Relaxed surfaces of BaSrMgP2 (Cmc21)

Miller indices refer to the conventional cell with roughly a = 4.4 Å, b = 16.9 Å, c = 7.6 Å. A slab's termination, or an adsorbate's site, needn't be the most stable one. Unless it was free, the lattice is the bulk crystal's, which may come from another functional.

A (001) slab (4 Ba, 4 Mg, 8 P and 4 Sr atoms), relaxed in r2SCAN+rVV10 with the first 8 atoms held:
20
Lattice="4.4195 0 0 -2.2098 8.555 0 0 0 29.6242" pbc="T T F"
P 0 2.792 12.245
P 0 7.614 12.732
Ba 2.21 5.082 12.889
Sr 0 0.582 14.249
Mg 0 6.988 15.376
P 2.21 5.763 15.983
P 2.21 0.941 16.469
Ba 0 3.473 16.626
Mg 0 6.969 8.279
P 2.21 5.692 8.692
Ba 0 3.315 8.908
P 2.21 0.899 9.095
Sr 2.21 8.009 10.55
Mg 2.21 1.609 11.614
Sr 2.21 7.965 17.936
Mg 2.21 1.553 19.064
P 0 2.786 19.784
P 0 7.648 20.281
Ba 2.21 5.062 20.361
Sr 0 0.52 21.678

A (010) slab (4 Ba, 4 Mg, 8 P and 4 Sr atoms), relaxed in r2SCAN+rVV10:
20
Lattice="4.4195 0 0 0 7.4756 0 0 0 31.3009" pbc="T T F"
Ba 0 0.037 8.162
P 0 2.999 8.659
Mg 2.21 2.557 9.705
P 2.21 7.273 10.38
Sr 0 5.012 10.827
Sr 0 1.395 11.912
P 2.21 3.564 12.37
Mg 2.21 6.197 12.944
P 0 6.844 14.124
Ba 0 3.75 14.876
Ba 2.21 0.012 16.425
P 2.21 3.106 17.177
Mg 0 2.459 18.357
P 0 7.302 18.931
Sr 2.21 5.133 19.389
Sr 2.21 1.274 20.474
P 0 3.536 20.921
Mg 0 6.294 21.596
P 2.21 6.737 22.642
Ba 2.21 3.775 23.139

A (001) slab (8 Ba, 8 Mg, 16 P and 8 Sr atoms), relaxed in r2SCAN+rVV10 with the first 18 atoms held:
40
Lattice="8.8358 0 0 2.2106 8.5581 0 0 0 30.7513" pbc="T T F"
Mg 2.07 1.748 12.765
Mg 3.175 6.027 12.765
P 3.809 3.581 13.372
P 4.914 7.86 13.372
P 8.477 2.375 13.859
P 9.582 6.654 13.859
Ba 5.473 0.869 14.016
Ba 6.579 5.148 14.016
Sr 1.669 4.134 15.376
Sr 2.774 8.413 15.376
Mg 7.871 2.532 16.503
Mg 8.976 6.811 16.503
P 6.132 0.698 17.11
P 7.238 4.977 17.11
P 1.464 1.904 17.597
P 2.569 6.183 17.597
Ba 4.468 3.411 17.753
Ba 5.573 7.69 17.753
Sr 2.409 8.514 8.217
P 6.297 0.638 9.312
Mg 7.809 2.703 9.529
Mg 8.868 6.643 9.484
P 7.069 5.01 10.011
P 1.377 1.862 10.08
Ba 4.248 3.471 10.099
P 2.541 6.26 10.069
Ba 5.564 7.753 10.332
Sr 8.242 0.147 11.769
Sr 9.454 4.404 11.769
Sr 9.457 4.406 19.085
Sr 8.287 0.142 19.183
Mg 2.006 1.674 20.413
Mg 3.144 6.136 20.454
P 5.024 7.851 20.782
P 3.719 3.59 20.912
P 8.392 2.458 21.22
P 9.487 6.604 21.249
Ba 6.563 5.154 21.295
Ba 5.554 0.81 21.605
Sr 1.409 4.176 22.691

A (130) slab (6 Ba, 6 Mg, 12 P and 6 Sr atoms), relaxed in r2SCAN+rVV10:
30
Lattice="7.4756 0 0 0 10.8229 0 0 0 25.5675" pbc="T T F"
Sr 1.201 8.461 8.014
Mg 2.446 5.445 8.644
P 7.411 5.959 8.751
Ba 0.012 2.672 8.958
P 3.142 3.152 9.341
P 6.952 10.371 9.316
P 3.518 7.551 9.748
Ba 3.842 0.091 9.806
Mg 6.124 8.012 9.995
Sr 5.111 4.995 10.686
Sr 1.318 5.927 11.514
Mg 2.446 2.835 11.804
P 7.3 3.307 12.192
Ba 0.006 10.72 12.414
P 6.747 7.6 12.707
P 3.009 0.521 12.86
Ba 3.743 8.224 13.154
P 3.562 4.814 13.376
Mg 6.184 5.286 13.764
Sr 5.056 2.194 14.053
Sr 1.373 3.127 14.882
Mg 2.386 0.109 15.572
P 7.255 0.57 15.82
Ba 0.104 8.03 15.761
P 6.88 4.969 16.227
P 3.214 8.573 16.251
Ba 3.75 5.449 16.609
P 3.673 2.162 16.816
Mg 6.184 2.676 16.923
Sr 4.939 10.483 17.553

A (021) slab (6 Ba, 6 Mg, 12 P and 6 Sr atoms), relaxed in r2SCAN+rVV10 with the first 10 atoms held:
30
Lattice="4.4195 0 0 -2.2098 11.3611 0 0 0 30.7789" pbc="T T F"
P 0 8.083 13.529
Ba 0 2.608 13.557
Sr 2.21 10.228 13.669
P 2.21 0.599 15.105
Ba 2.21 6.28 15.313
Mg 0 9.351 15.932
P 0 4.132 16.335
Mg 2.21 2.81 16.684
Sr 0 0.45 17.25
P 2.21 8.828 17.195
Sr 2.21 4.944 7.89
P 0 3.064 8.12
Ba 2.21 8.905 8.163
P 0 7.066 9.309
Ba 2.21 1.451 9.67
Mg 0 4.361 10.323
P 2.21 10.483 10.667
Mg 0 9.26 11.117
P 2.21 3.978 11.616
Sr 2.21 6.894 11.63
P 2.21 1.627 19.115
Ba 0 7.518 19.077
Sr 0 3.712 19.386
P 2.21 5.61 20.733
Ba 0 0.003 21.216
Mg 2.21 2.985 21.675
Mg 2.21 7.927 21.812
P 0 8.975 21.938
P 0 2.679 22.66
Sr 0 5.536 22.775

A (011) slab (6 Ba, 6 Mg, 12 P and 6 Sr atoms), relaxed in r2SCAN+rVV10 with the first 12 atoms held:
30
Lattice="4.4195 0 0 0 18.6719 0 0 0 25.7582" pbc="T T F"
P 0 3.793 11.008
Ba 2.21 14.011 11.325
Mg 0 8.891 12.197
P 0 11.628 12.195
P 2.21 0.567 12.949
P 2.21 8.012 13.244
Sr 0 2.57 13.729
Ba 0 16.982 14.106
Sr 2.21 10.84 14.195
Mg 0 13.26 14.367
P 2.21 14.626 14.433
Ba 0 6.171 14.75
Ba 0 2.7 8.069
P 2.21 0.84 8.871
Mg 2.21 16.878 9.044
P 0 8.377 9.708
P 0 15.864 9.885
Sr 2.21 10.261 10.09
Ba 2.21 6.322 10.544
Sr 0 0.011 10.835
Mg 2.21 2.462 11.011
Mg 2.21 0.872 15.651
P 2.21 3.819 15.831
P 0 11.58 16.533
P 0 0.242 16.564
Sr 2.21 13.497 17.073
Mg 2.21 5.742 17.532
Sr 0 2.886 17.582
Ba 2.21 9.248 17.594
P 0 6.928 17.889

A (150) slab (8 Ba, 8 Mg, 16 P and 8 Sr atoms), relaxed in r2SCAN+rVV10:
40
Lattice="7.4756 0 0 0 13.9737 0 0 0 26.7034" pbc="T T F"
Ba 0.069 12.163 7.976
Mg 2.484 0.772 8.326
P 3.093 12.362 8.429
Sr 1.202 3.812 8.509
P 7.412 1.205 8.55
P 3.508 2.487 9.958
Sr 5.075 13.705 10.194
Mg 6.117 2.822 10.301
P 6.932 5.268 10.254
Mg 2.553 11.206 10.629
Ba 7.47 8.316 10.74
Ba 3.839 5.701 10.88
P 7.284 11.63 11.145
Sr 1.343 0.34 11.193
P 3.057 8.755 11.238
P 3.556 12.813 12.739
P 6.753 1.696 12.76
Sr 5.07 10.128 12.965
Mg 6.162 13.189 13.197
Ba 0.01 4.77 13.329
Ba 3.748 2.215 13.375
Mg 2.424 7.769 13.506
Sr 1.332 10.83 13.738
P 3.015 5.289 13.944
P 7.293 8.146 13.964
Sr 5.08 6.645 15.51
P 6.795 12.204 15.465
P 3.547 9.328 15.559
Ba 0.101 1.284 15.823
Ba 3.732 12.642 15.963
Mg 6.291 9.752 16.074
P 3.195 1.717 16.45
Mg 2.379 4.163 16.403
Sr 1.337 7.254 16.509
P 7.246 4.498 16.745
Sr 4.94 3.173 18.195
P 3.674 5.78 18.153
P 6.83 8.596 18.274
Mg 6.222 6.213 18.378
Ba 3.807 8.795 18.727
